Relaxed surfaces of MoAs2S (P-1)

Miller indices refer to the conventional cell with roughly a = 6.2 Å, b = 6.3 Å, c = 8.3 Å, alpha = 100.9°, beta = 92.6°, gamma = 90.0°. A slab's termination, or an adsorbate's site, needn't be the most stable one. Unless it was free, the lattice is the bulk crystal's, which may come from another functional.

A (001) slab (16 As, 8 Mo and 8 S atoms), relaxed in r2SCAN:
32
Lattice="6.3474 0 0 0.0023 6.2731 0 0 0 30.1155" pbc="T T F"
As 0.329 3.937 7.28
As 4.433 3.968 7.279
S 2.373 0.871 9.192
S 5.563 0.851 9.221
As 0.751 3.912 9.696
As 4.017 3.913 9.697
Mo 0.8 1.512 10.849
Mo 3.962 1.51 10.824
Mo 2.374 5.547 10.984
Mo 5.561 5.558 11.031
As 5.529 3.146 12.172
As 2.398 3.151 12.165
S 0.81 6.201 12.646
S 3.951 6.202 12.63
As 2.702 2.591 14.56
As 5.202 2.559 14.56
As 5.233 4.841 15.556
As 2.733 4.873 15.555
S 0.778 1.231 17.469
S 3.984 1.23 17.485
As 2.407 4.286 17.943
As 5.537 4.281 17.951
Mo 2.375 1.874 19.084
Mo 5.562 1.886 19.132
Mo 0.788 5.921 19.267
Mo 3.973 5.923 19.291
As 0.837 3.521 20.419
As 3.919 3.52 20.418
S 2.371 0.308 20.894
S 5.561 0.288 20.923
As 1.26 3.495 22.835
As 3.502 3.464 22.836

A (001) slab with H added as an adsorbate (16 As, 1 H, 8 Mo and 8 S atoms), relaxed in r2SCAN with the first 16 atoms held:
33
Lattice="0.0023 6.2731 0 -6.3474 0 0 0 0 30.1155" pbc="T T F"
As -6.019 3.937 6.03
As -1.914 3.968 6.029
S -3.975 0.871 7.942
S -0.785 0.851 7.971
As -5.596 3.912 8.446
As -2.33 3.913 8.447
Mo -5.547 1.512 9.599
Mo -2.385 1.51 9.574
Mo -3.974 5.547 9.734
Mo -0.786 5.558 9.781
As -0.819 3.146 10.922
As -3.949 3.151 10.915
S -5.537 6.201 11.396
S -2.396 6.202 11.38
As -3.645 2.591 13.31
As -1.145 2.559 13.31
As -1.12 4.841 14.308
As -3.621 4.872 14.307
S -5.564 1.224 16.215
S -2.363 1.232 16.227
As -3.944 4.283 16.692
As -0.809 4.281 16.698
Mo -3.963 1.868 17.826
Mo -0.785 1.877 17.867
Mo -5.559 5.93 18.026
Mo -2.375 5.924 18.037
As -5.551 3.51 19.204
As -2.442 3.522 19.183
S -3.98 0.306 19.652
S -0.787 0.291 19.671
As -5.277 2.971 21.511
As -2.839 3.24 21.605
H -2.811 4.751 21.805

A (001) slab with OH added as an adsorbate (16 As, 1 H, 8 Mo, 1 O and 8 S atoms), relaxed in r2SCAN with the first 16 atoms held:
34
Lattice="0.0023 6.2731 0 -6.3474 0 0 0 0 30.1155" pbc="T T F"
As -6.019 3.937 6.03
As -1.914 3.968 6.029
S -3.975 0.871 7.942
S -0.785 0.851 7.971
As -5.596 3.912 8.446
As -2.33 3.913 8.447
Mo -5.547 1.512 9.599
Mo -2.385 1.51 9.574
Mo -3.974 5.547 9.734
Mo -0.786 5.558 9.781
As -0.819 3.146 10.922
As -3.949 3.151 10.915
S -5.537 6.201 11.396
S -2.396 6.202 11.38
As -3.645 2.591 13.31
As -1.145 2.559 13.31
As -1.128 4.841 14.31
As -3.622 4.875 14.304
S -5.555 1.245 16.219
S -2.364 1.22 16.233
As -3.933 4.285 16.696
As -0.806 4.28 16.707
Mo -3.96 1.876 17.843
Mo -0.792 1.874 17.864
Mo -5.546 5.932 18.017
Mo -2.374 5.928 18.056
As -5.49 3.533 19.201
As -2.381 3.508 19.19
S -3.975 0.296 19.665
S -0.775 0.292 19.672
As -2.867 2.943 21.598
As -5.181 3.635 21.564
O -2.297 4.42 22.468
H -1.397 4.253 22.78

A (001) slab (16 As, 8 Mo and 8 S atoms), relaxed in r2SCAN with the first 16 atoms held:
32
Lattice="0.0023 6.2731 0 -6.3474 0 0 0 0 30.1155" pbc="T T F"
As -6.019 3.937 6.03
As -1.914 3.968 6.029
S -3.975 0.871 7.942
S -0.785 0.851 7.971
As -5.596 3.912 8.446
As -2.33 3.913 8.447
Mo -5.547 1.512 9.599
Mo -2.385 1.51 9.574
Mo -3.974 5.547 9.734
Mo -0.786 5.558 9.781
As -0.819 3.146 10.922
As -3.949 3.151 10.915
S -5.537 6.201 11.396
S -2.396 6.202 11.38
As -3.645 2.591 13.31
As -1.145 2.559 13.31
As -1.112 4.842 14.301
As -3.615 4.876 14.298
S -5.571 1.245 16.218
S -2.365 1.245 16.234
As -3.941 4.296 16.687
As -0.809 4.291 16.695
Mo -3.975 1.884 17.834
Mo -0.787 1.896 17.881
Mo -5.564 5.931 18.012
Mo -2.376 5.933 18.037
As -5.513 3.53 19.171
As -2.429 3.528 19.17
S -3.98 0.315 19.639
S -0.79 0.297 19.671
As -5.092 3.488 21.587
As -2.848 3.467 21.588
